Relaxed structures from a DFT study of interstitial O near the interface of amorphous HfO2 on amorphous In3GaZn2O8

They can include metastable forms and reference structures, such as a clean host or a free molecule. Learned potentials proposed many of the starting structures, and made any amorphous part.

A periodic cell (Ga10Hf40In30O160Zn20), relaxed in r2SCAN:
260
Lattice="11 0 0 0 11 0 0 0 26.6804" pbc="T T T"
O 4.354 5.8 0.295
In 1.748 9.275 0.258
O 5.048 0.1 0.599
O 3.508 8.299 0.727
Ga 0.824 4.109 0.769
In 9.617 1.873 0.949
O 10.519 5.42 0.946
Zn 5.004 1.969 1.129
O 0.475 7.772 1.127
O 7.002 5.359 1.395
Zn 6.928 7.448 1.411
O 7.405 9.656 1.458
O 8.883 7.375 1.605
In 9.607 9.419 1.785
O 0.57 2.641 1.937
O 0.687 10.211 1.903
In 1.844 0.967 2.027
O 1.957 5.075 1.991
In 4.85 9.542 1.981
In 3.657 6.539 2.091
Zn 7.185 0.466 2.154
In 8.87 5.284 2.317
Zn 5.944 4.17 2.426
Ga 0.737 6.459 2.435
O 9.207 0.429 2.47
O 3.529 2.183 2.454
O 6.409 2.316 2.503
O 9.115 3.218 2.747
O 5.387 7.637 2.745
O 3.108 10.422 2.957
Zn 3.01 3.838 3.301
O 2.124 7.344 3.321
O 4.594 5.044 3.438
O 5.782 10.753 3.522
O 10.498 5.913 3.68
In 1.514 9.249 3.699
Zn 4.233 0.881 3.831
Zn 7.729 2.421 3.949
O 10.245 9.092 3.884
In 10.959 3.401 3.973
O 0.662 1.276 4.241
O 7.856 5.621 4.215
In 9.91 0.132 4.489
In 5.738 6.587 4.64
In 9.204 7.379 4.632
O 1.821 3.941 4.788
O 7.981 0.696 4.94
O 7.25 8.094 4.871
In 6.609 9.95 5.285
O 3.451 1.344 5.478
O 9.732 3.634 5.617
O 6.99 3.088 5.652
O 3.809 6.899 5.672
Ga 8.027 4.642 5.826
O 1.812 9.29 5.757
In 1.494 1.165 6.205
In 2.559 5.273 6.2
O 6.258 5.497 6.334
O 4.706 9.695 6.307
O 10.623 0.03 6.486
O 9.838 7.928 6.529
Ga 3.317 8.454 6.509
Zn 5.427 3.572 6.812
Ga 4.203 0.39 6.873
In 7.563 1.421 6.934
Zn 0.263 9.155 6.937
O 7.414 10.343 7.179
O 5.505 1.555 7.387
O 8.75 5.296 7.424
O 0.943 5.525 7.431
O 3.759 4.202 7.464
In 10.516 3.965 7.626
O 2.679 0.284 7.881
O 0.792 2.245 7.898
Ga 9.057 7.043 7.895
O 9.017 2.313 8.054
Zn 6.286 6.036 8.143
O 2.799 8.056 8.245
In 10.243 0.556 8.512
O 7.449 7.538 8.718
O 6.259 4.051 8.758
O 0.433 9.744 8.82
Zn 1.389 6.701 8.93
In 6.95 9.653 9.055
O 10.322 7.005 9.242
Zn 2.075 1.88 9.312
Zn 5.348 1.268 9.386
In 4.246 4.399 9.513
In 2.573 9.764 9.48
O 4.919 10.336 9.573
O 7.214 1.163 9.656
In 7.938 3.33 9.697
O 8.976 10.001 9.683
O 9.967 4.23 9.751
O 5.219 6.377 9.811
O 3.912 2.381 9.856
O 2.573 5.585 10.164
Ga 10.427 8.78 10.193
O 10.347 1.177 10.464
O 1.238 7.979 10.645
O 2.242 0.402 10.732
Ga 9.716 5.891 10.729
In 6.934 7.047 10.979
In 3.684 7.134 11.034
O 7.923 5.229 11.14
In 8.444 0.524 11.205
O 1.579 2.891 11.162
O 6.621 9.092 11.178
O 9.073 7.632 11.293
In 10.513 3.019 11.502
O 3.474 9.092 11.499
Ga 5.077 10.072 11.554
O 8.402 2.651 11.698
Zn 0.666 0.393 11.806
In 3.492 1.844 11.905
O 4.026 4.006 12.001
In 1.974 4.707 12.032
O 10.698 9.7 11.994
O 10.815 5.219 12.107
O 5.372 0.845 12.226
O 5.324 6.712 12.546
In 1.258 8.38 12.681
Zn 7.979 4.144 12.851
O 2.539 6.523 12.994
In 9.028 8.791 13.041
O 10.748 1.573 13.084
O 8.079 10.755 13.084
Ga 5.01 4.981 13.163
O 2.55 1 13.599
O 5.083 9.794 13.609
O 6.378 4.019 13.84
O 10.615 7.523 13.759
O 1.188 3.987 13.982
Zn 5.742 8.023 14.01
O 7.608 7.747 14.069
Hf 6.228 0.374 14.227
O 9.155 4.54 14.314
Hf 10.879 5.615 14.255
Zn 3.228 10.328 14.392
Zn 9.564 0.766 14.501
O 2.254 8.682 14.471
Hf 1.083 2.051 14.674
O 4.228 5.148 14.861
Hf 3.089 6.845 14.969
O 5.145 1.89 15.123
O 0.306 0.006 15.2
O 7.926 0.436 15.457
Zn 8.127 6.712 15.539
O 10.287 2.387 15.614
O 1.388 6.228 15.707
O 4.717 7.849 15.742
Hf 5.698 3.855 15.816
O 5.581 10.588 16.049
O 9.872 5.933 16.105
O 2.335 2.249 16.244
O 7.425 2.858 16.413
Hf 9.204 3.862 16.357
O 6.842 5.46 16.406
O 2.82 10.547 16.365
Hf 4.139 1.049 16.795
Hf 0.85 10.025 16.787
O 7.657 7.989 17.041
Hf 5.787 8.881 17.18
O 4.398 3.447 17.312
Hf 7.777 1.014 17.353
O 10.874 8.242 17.406
O 0.132 4.069 17.512
Hf 0.351 6.195 17.581
O 9.791 10.649 17.569
Hf 2.148 3.392 17.954
O 5.854 1.313 18.159
O 8.748 4.716 18.173
O 2.135 5.532 18.178
O 9.206 2.046 18.308
Hf 7.118 5.977 18.376
Hf 9.053 8.842 18.367
O 5.42 7.377 18.513
O 7.358 10.179 18.472
O 3.31 1.631 18.554
O 4.632 9.868 18.576
O 1.25 10.704 18.624
O 0.851 2.184 19.137
O 6.119 4.594 19.226
Hf 10.478 0.585 19.352
Hf 4.972 2.998 19.429
O 8.471 7.169 19.443
Hf 10.078 3.664 19.472
O 10.837 5.85 19.548
O 3.034 3.886 19.764
Hf 3.974 8.226 19.762
O 1.896 7.723 19.89
Hf 6.036 0.001 20.03
O 10.06 9.478 20.019
Hf 2.467 0.761 20.172
O 6.766 2.079 20.349
Hf 1.888 5.564 20.413
O 4.455 1.13 20.739
O 4.015 6.422 20.673
O 9.812 1.982 20.759
O 8.681 4.475 20.755
O 2.806 9.849 20.879
O 0.632 0.233 21.096
O 0.478 4.026 21.069
O 5.199 9.186 21.084
Hf 9.42 6.322 21.183
Hf 0.826 9.046 21.206
O 7.479 10.684 21.312
O 5.016 3.655 21.44
O 2.317 2.037 21.809
Hf 7.23 3.386 21.787
O 0.161 7.1 21.888
O 8.132 7.655 22.03
Hf 0.319 2.218 22.129
O 6.603 5.323 22.422
Hf 4.575 5.585 22.416
O 2.367 5.678 22.395
Hf 8.33 9.552 22.609
Hf 4.167 2.2 22.733
Hf 3.935 9.281 22.743
O 10.319 9.455 22.807
O 2.033 8.595 22.885
O 9.102 5.566 23.113
O 4.242 0.16 23.215
O 8.803 2.771 23.221
O 6.214 2.303 23.303
O 4.851 7.497 23.326
O 4.008 4.081 23.661
Hf 1.376 6.826 23.713
O 0.676 0.71 23.775
Hf 7.431 6.641 23.807
O 0.428 3.283 23.859
O 7.435 8.681 24.24
O 8.688 10.973 24.231
Hf 9.711 4.252 24.545
Hf 7.589 1.732 24.664
O 3.263 1.926 24.686
Hf 10.572 10.271 24.696
O 5.818 5.843 24.93
O 2.882 6.302 24.941
O 3.775 9.291 24.925
O 6.183 0.19 24.973
O 0.043 5.91 24.953
O 0.627 8.513 25.242
Hf 1.184 1.925 25.323
Hf 4.176 0.21 25.367
O 8.498 6.205 25.523
O 8.086 3.495 25.562
Hf 3.833 4.334 25.624
Hf 4.522 7.412 25.575
Hf 7.361 9.892 26.045
O 10.854 0.597 26.228
O 10.613 3.158 26.221
O 9.354 9.164 26.23
O 2.168 3.547 26.337
Zn 6.774 4.721 26.267
O 5.299 3.22 26.402
Hf 10.13 7.125 26.353
O 6.106 8.302 26.486
O 2.386 0.345 26.56
O 7.955 0.953 26.66

A periodic cell (Ga20Hf80In60O321Zn40, charge +2), relaxed in HSE06:
521
Lattice="11 11 0 -11 11 0 0 0 26.6804" pbc="T T T"
O -5.776 14.37 0.07
In 1.711 9.287 0.29
O 4.335 16.726 0.322
In 1.737 20.217 0.281
O 4.379 5.907 0.365
O -5.93 10.957 0.507
O 5.041 11.075 0.573
O -7.5 8.253 0.717
O 3.477 8.351 0.746
Ga 0.83 4.082 0.761
Ga 0.802 15.089 0.761
O -0.491 5.405 0.928
O -0.527 16.386 0.923
In -1.359 1.837 0.961
In -1.389 12.838 0.962
O 0.397 7.809 1.124
Zn -5.973 12.773 1.131
Zn 5.06 12.936 1.148
O 0.457 18.736 1.104
O -3.969 5.292 1.423
Zn -4.101 7.374 1.413
O -3.953 16.377 1.414
Zn 6.914 7.449 1.454
O -3.583 9.679 1.472
O 7.433 9.691 1.474
O -2.152 7.358 1.565
O -2.119 18.387 1.588
In -1.398 9.408 1.791
In -1.392 20.415 1.807
O 0.603 2.593 1.916
O 1.947 5.087 1.95
O 0.685 10.237 1.91
O 0.565 13.608 1.913
O 0.687 21.181 1.9
In -6.151 9.492 1.983
In 4.826 9.563 1.994
In -9.131 11.92 1.959
In 1.872 11.975 1.986
O 1.929 16.057 1.98
Zn -5.206 15.096 2.093
In 3.656 17.501 2.098
In 3.653 6.576 2.154
Zn -3.793 11.405 2.346
Zn 7.21 11.428 2.313
In -2.103 5.269 2.353
Ga 0.722 6.468 2.396
O -7.469 13.116 2.449
In -2.127 16.278 2.369
Ga 0.739 17.451 2.427
O -1.776 11.416 2.47
O 9.236 11.425 2.489
O 3.548 13.177 2.454
O -4.575 13.256 2.484
O 6.452 13.305 2.527
Zn 5.963 15.157 2.51
O -5.619 7.599 2.75
O -1.82 3.211 2.766
O 5.379 7.673 2.776
O -1.858 14.217 2.782
O -7.899 10.381 2.921
O 3.088 10.438 2.956
Zn 3.047 3.822 3.253
O 2.09 7.377 3.279
Zn 3.007 14.83 3.299
O 2.128 18.347 3.284
O 4.633 5.026 3.354
O 4.592 16.04 3.467
O -5.258 10.681 3.565
O 5.758 10.734 3.563
O -0.52 5.991 3.654
In 1.499 9.269 3.703
O -0.505 16.957 3.667
In 1.52 20.234 3.708
O -0.772 9.121 3.884
Zn -6.813 11.824 3.857
Zn 4.203 11.874 3.859
Zn -3.322 13.489 3.946
O -0.744 20.095 3.897
In 0.012 3.336 3.993
Zn 7.79 13.44 3.976
In -0.028 14.384 4.001
O -3.127 5.62 4.228
O 0.657 1.258 4.297
O 0.645 12.303 4.288
O -3.09 16.645 4.265
In 9.925 11.112 4.527
In -1.089 11.152 4.505
In 5.781 6.538 4.622
In -1.79 7.4 4.649
O 1.854 3.988 4.731
In -5.26 6.589 4.669
In -1.777 18.391 4.675
O 1.825 14.985 4.779
O -3.747 8.094 4.875
O 7.264 8.095 4.86
O -3.03 11.69 4.922
O 7.994 11.672 4.937
In -4.38 9.937 5.333
In 6.602 9.922 5.319
O -7.554 12.298 5.516
O 3.445 12.336 5.513
O -1.211 3.656 5.619
O 3.82 6.886 5.642
O 1.825 9.279 5.745
O -3.944 14.104 5.689
O 7.052 14.092 5.677
O -1.206 14.692 5.657
O 3.81 17.909 5.685
Ga -2.928 4.652 5.839
O -9.168 9.307 5.756
Ga -2.914 15.658 5.866
In 2.589 5.253 6.196
In -9.491 12.075 6.247
In 1.501 12.15 6.237
In 2.58 16.267 6.22
O -4.7 5.509 6.344
O -6.269 9.697 6.344
O 4.709 9.703 6.316
O -4.698 16.512 6.345
O -1.13 7.916 6.533
Ga 3.335 8.442 6.493
Ga -7.666 8.468 6.526
O -0.368 11.036 6.503
O 10.626 11.004 6.528
O -1.114 18.9 6.559
Zn 0.282 9.167 6.945
Ga -6.756 11.394 6.918
Ga 4.225 11.395 6.901
In -3.388 12.432 6.933
In 7.598 12.413 6.933
Zn -5.51 14.593 6.853
Zn 5.484 14.587 6.857
Zn 0.296 20.145 6.978
O -3.562 10.368 7.203
O 7.419 10.351 7.194
O -2.198 5.287 7.435
O -5.447 12.565 7.392
O 5.542 12.561 7.385
O 3.814 4.24 7.473
O 1.004 5.485 7.46
O 3.813 15.253 7.486
O -2.216 16.298 7.481
O 1.001 16.51 7.486
In -0.437 3.945 7.629
In -0.437 14.968 7.663
O 0.827 2.216 7.912
Ga -1.878 7.025 7.908
O -8.278 11.262 7.921
O 2.707 11.29 7.909
O 0.832 13.246 7.918
Ga -1.863 18.03 7.95
O -1.944 2.287 8.056
O -1.939 13.306 8.065
Zn -4.66 6.046 8.157
O 2.825 8.083 8.237
Zn -4.63 17.041 8.16
O 2.806 19.094 8.255
In -0.716 11.572 8.538
In 10.277 11.553 8.558
O -3.482 7.54 8.725
O 7.525 7.55 8.749
O 0.454 9.756 8.833
O -4.684 15.071 8.801
O 6.309 15.071 8.792
Zn 1.461 6.699 8.942
O 0.46 20.749 8.863
Zn 1.46 17.71 8.975
In -3.984 9.644 9.074
In 7.012 9.663 9.076
O -0.618 7 9.257
Zn -8.852 12.862 9.3
Zn 2.136 12.907 9.336
O -0.605 18.011 9.3
Zn -5.584 12.312 9.399
Zn 5.4 12.313 9.389
In 4.291 4.44 9.511
In -8.408 9.756 9.533
In 2.594 9.774 9.492
In 4.285 15.459 9.525
O -5.982 10.375 9.578
O 4.994 10.38 9.565
In -3.009 3.326 9.703
O -1.985 10.029 9.718
O 9.02 10.018 9.735
O 7.267 12.209 9.704
O -3.724 12.263 9.726
In -2.994 14.357 9.735
O -0.986 4.212 9.755
O -5.746 6.41 9.821
O 5.28 6.39 9.83
O -0.977 15.237 9.785
O -7.043 13.43 9.86
O 3.978 13.451 9.886
O 2.647 5.626 10.218
Ga -0.526 8.786 10.21
O 2.649 16.648 10.243
Ga -0.509 19.791 10.258
O -0.597 1.16 10.514
O -0.586 12.186 10.489
Ga -1.238 5.881 10.72
O 1.296 8.021 10.653
O -8.7 11.431 10.732
O 2.318 11.426 10.738
O 1.316 19.028 10.707
Ga -1.208 16.899 10.786
In -4.013 7.037 10.964
In 7.016 7.061 10.965
O -3.018 5.242 11.131
In 3.784 7.167 11.062
In 3.772 18.165 11.129
O -4.348 9.059 11.171
O 6.63 9.073 11.163
In 8.489 11.546 11.238
In -2.489 11.574 11.223
O 1.647 13.954 11.182
O -2.999 16.264 11.176
O 1.631 2.932 11.261
O -1.854 7.631 11.305
O -1.84 18.66 11.341
In -0.429 3.003 11.501
O -7.434 9.131 11.541
O 3.556 9.119 11.51
Ga -5.839 10.111 11.531
Ga 5.135 10.123 11.518
In -0.392 14.024 11.523
O -2.521 2.676 11.722
Zn 0.737 11.38 11.799
O -2.477 13.696 11.752
Zn -10.252 11.393 11.854
In -7.442 12.882 11.893
In 3.552 12.919 11.914
O -0.233 9.69 12.031
O -6.933 15.034 12.05
In 2.047 4.756 12.084
O -0.157 5.198 12.119
O 4.024 15.061 12.116
In 2.018 15.783 12.093
O -0.191 20.691 12.092
O -5.582 11.867 12.216
O 5.41 11.871 12.232
O -0.134 16.223 12.174
O -5.592 6.729 12.545
O 5.417 6.738 12.564
In 1.313 8.359 12.693
Zn -3.058 4.156 12.84
In 1.336 19.321 12.773
Zn -2.901 15.192 12.907
O 2.64 6.593 13.018
In -1.9 8.8 13.037
O -2.908 10.724 13.03
O 8.075 10.707 13.051
O -0.154 12.528 13.124
In -1.851 19.801 13.094
O -0.187 1.567 13.151
Ga -5.91 16.01 13.167
O 2.606 17.589 13.167
Ga 4.939 16.092 13.286
O -8.407 12.008 13.544
O 2.63 12.037 13.582
O 5.202 9.846 13.659
O -5.803 9.851 13.667
O -0.29 7.494 13.801
O -4.555 15.015 13.806
O 6.342 15.063 13.822
Zn 5.956 8.09 13.947
O -0.281 18.499 13.864
Zn -5.138 8.047 13.961
O 1.257 14.964 13.966
O 1.258 4.094 14.087
O -3.268 7.774 14.106
O -3.222 18.761 14.139
Hf -0.18 5.556 14.21
Hf -4.64 11.41 14.204
Hf 6.342 11.412 14.212
O -1.894 4.579 14.348
Zn -7.636 10.374 14.317
Zn 3.365 10.389 14.308
O -1.802 15.62 14.435
Hf -0.024 16.6 14.383
O 2.283 8.783 14.484
Zn -1.271 11.805 14.593
Hf 1.186 13.082 14.648
O 2.225 19.772 14.646
Hf 1.179 2.05 14.658
Zn 9.768 11.755 14.685
O 4.335 5.229 14.88
Hf 3.322 6.981 14.968
O 4.31 16.304 15.032
O -5.779 12.899 15.099
O 5.195 12.911 15.136
O -10.506 11.008 15.388
O 0.417 10.958 15.353
O -2.931 11.495 15.389
O 8.054 11.487 15.404
Hf 3.128 18.015 15.353
O -0.56 2.489 15.65
Zn -2.768 6.732 15.573
O -0.56 13.452 15.628
Zn -2.718 17.703 15.604
O -6.09 7.959 15.674
O 4.903 7.961 15.655
Hf -5.184 14.863 15.782
Hf 5.778 14.895 15.796
O 1.486 16.926 15.831
O 1.645 6.203 15.887
O -0.971 5.921 16.151
O -5.115 10.738 16.177
O 5.818 10.726 16.176
O -8.521 13.27 16.186
O 2.433 13.293 16.244
O 3.069 10.604 16.313
O -7.865 10.662 16.282
O -0.987 16.959 16.27
Hf -1.791 3.852 16.428
O -4.011 5.415 16.403
O -3.513 13.831 16.409
O 7.456 13.82 16.421
Hf -1.723 14.869 16.443
O -4.1 16.462 16.391
Hf 1.228 9.801 16.615
O 2.092 7.368 16.711
Hf -9.638 9.756 16.669
Hf 4.289 12.165 16.849
Hf -6.641 12.148 16.85
O -3.346 7.916 17.098
O 7.616 7.939 17.091
Hf -5.182 8.924 17.201
Hf 5.803 8.939 17.242
Hf -3.205 11.941 17.321
Hf 7.782 11.929 17.331
O -6.405 14.364 17.318
O 4.583 14.398 17.347
O 2.49 18.843 17.265
O -0.272 8.256 17.428
O -0.207 19.304 17.385
O 0.209 4.159 17.598
O 0.153 15.109 17.594
Hf 0.393 6.325 17.683
O -1.517 10.693 17.676
O 9.457 10.702 17.683
Hf 0.659 17.432 17.661
Hf 2.082 3.256 17.839
Hf 2.034 14.314 17.906
O -1.75 2.123 18.222
O -2.231 4.754 18.195
O 2.445 5.368 18.229
O -1.729 13.098 18.229
O -2.358 15.669 18.218
O -5.053 12.286 18.32
O 5.919 12.271 18.304
Hf -3.883 6.037 18.367
O -5.66 7.381 18.448
Hf -1.997 8.846 18.412
O 1.257 10.672 18.434
Hf -3.909 17 18.358
Hf -1.958 19.811 18.357
O 5.296 7.404 18.49
O -6.481 9.899 18.512
O -3.777 10.036 18.527
O 7.21 10.042 18.529
O -9.722 10.682 18.467
O 4.511 9.892 18.604
O -7.641 12.79 18.642
O 3.363 12.86 18.678
O 2.191 16.181 18.717
O 0.888 2.158 19.102
O 0.919 13.146 19.137
Hf -0.503 0.575 19.229
Hf -0.501 11.586 19.232
O -5.028 15.774 19.295
O 6.051 15.756 19.292
O 2.681 4.519 19.399
Hf -7.368 8.159 19.39
Hf 5.221 13.99 19.436
Hf -0.938 14.696 19.445
Hf -0.886 3.669 19.454
O -2.581 7.166 19.522
Hf -5.825 13.999 19.474
O -0.307 16.882 19.508
O -2.652 18.193 19.503
O -0.183 5.874 19.56
Hf 3.854 8.188 19.72
O 1.518 18.724 19.74
O 1.718 7.734 19.785
O -0.942 9.488 20.02
Hf -5.099 10.73 20.037
O -0.977 20.495 20.003
Hf 5.951 10.808 20.063
Hf -8.504 11.684 20.115
Hf 2.502 11.703 20.124
O -4.193 13.413 20.478
O 6.81 13.359 20.487
Hf 1.543 16.79 20.64
O -1.158 1.957 20.696
O -2.276 4.5 20.698
O -8.277 9.721 20.73
O -6.497 12.056 20.738
O -1.161 12.956 20.694
O -2.291 15.508 20.745
O 3.648 17.581 20.655
Hf 1.631 5.798 20.767
O 4.506 12.062 20.75
O 3.732 6.537 20.851
O -5.92 9.049 20.892
O 2.762 9.781 20.855
O -10.36 11.2 21.006
O 0.647 11.198 21.003
O 0.483 15.009 21.043
O 0.452 4.027 21.115
O 5.143 9.099 21.051
O 4.316 14.708 21.132
Hf -1.654 6.321 21.204
Hf 0.753 9.093 21.219
Hf -1.689 17.353 21.154
Hf 0.721 20.077 21.195
O -6.547 14.693 21.316
O -3.654 10.626 21.365
O 7.386 10.688 21.38
O -8.693 12.963 21.728
O 2.298 12.955 21.732
O 0.166 7.006 21.892
O 0.124 17.997 21.874
Hf -3.56 14.476 21.961
Hf 7.495 14.457 21.954
Hf 0.32 2.161 22.106
O -2.922 7.6 22.094
Hf 0.307 13.168 22.094
O -2.945 18.64 22.093
Hf 4.423 16.513 22.224
O -4.556 5.192 22.37
O -4.542 16.251 22.42
Hf 4.449 5.478 22.452
O 2.278 16.65 22.528
O 2.258 5.615 22.642
Hf -7.074 9.118 22.593
Hf 3.902 9.225 22.743
Hf -2.757 9.519 22.651
Hf 8.257 9.548 22.66
Hf -6.84 13.131 22.711
Hf 4.151 13.193 22.672
O -0.735 9.399 22.799
O 1.986 19.555 22.811
O -0.74 20.413 22.806
O 1.986 8.58 22.875
O -2.103 5.378 23.072
O -6.782 11.009 23.117
O -2.089 16.437 23.091
O 4.206 11.124 23.19
O 6.206 13.366 23.239
O -2.101 13.65 23.226
O -2.098 2.635 23.258
O -6.143 7.361 23.253
O -4.797 13.345 23.263
O 4.81 7.454 23.369
O 4.056 15.076 23.618
O 0.62 0.688 23.732
O 0.609 11.698 23.73
O 0.434 3.248 23.845
Hf -3.729 6.59 23.803
O 0.423 14.27 23.821
O -6.952 15.007 23.789
Hf -3.691 17.631 23.814
Hf 1.362 17.869 23.83
Hf 1.358 6.9 23.901
O -3.696 8.655 24.246
O -2.355 10.92 24.207
O 8.65 10.937 24.249
O 7.349 8.675 24.27
Hf -1.28 15.229 24.536
Hf -1.272 4.223 24.562
Hf -3.425 12.686 24.642
O -7.78 12.765 24.596
O 3.219 12.919 24.608
Hf -0.476 10.261 24.695
Hf 7.547 12.714 24.669
Hf -0.457 21.26 24.706
O -7.235 9.154 24.831
O -0.056 5.922 24.937
O 3.745 9.295 24.912
O -4.858 11.211 24.936
O -0.056 16.922 24.924
O -5.223 5.79 25
O 5.745 5.827 24.983
O 6.156 11.207 24.962
O 2.828 17.293 25.029
O 2.829 6.343 25.101
O 0.615 19.513 25.242
Hf 1.192 1.909 25.277
O 0.604 8.527 25.261
Hf -6.87 11.061 25.267
Hf 4.146 11.219 25.338
Hf 1.155 12.92 25.285
O -2.991 14.515 25.433
O -2.954 3.515 25.476
O -2.57 6.251 25.469
O -2.583 17.246 25.508
Hf -6.492 7.358 25.605
Hf 4.517 7.47 25.63
Hf 3.831 15.299 25.59
Hf 3.857 4.426 25.734
Hf -3.711 9.902 26.084
Hf 7.342 9.923 26.081
O -0.126 0.589 26.206
O -0.4 3.14 26.22
O -1.705 9.164 26.212
O -0.155 11.575 26.197
O -0.435 14.127 26.2
O -1.666 20.167 26.23
O 2.174 3.526 26.293
Zn -4.262 4.655 26.313
O 2.128 14.541 26.29
Zn -4.122 15.817 26.266
Hf -0.985 7.126 26.381
O 5.269 14.145 26.358
Hf -0.948 18.118 26.387
O -4.928 8.279 26.536
O 6.09 8.335 26.542
O -8.6 11.255 26.532
O 2.371 11.356 26.534
O -3.03 11.969 26.588
O 7.979 11.979 26.622
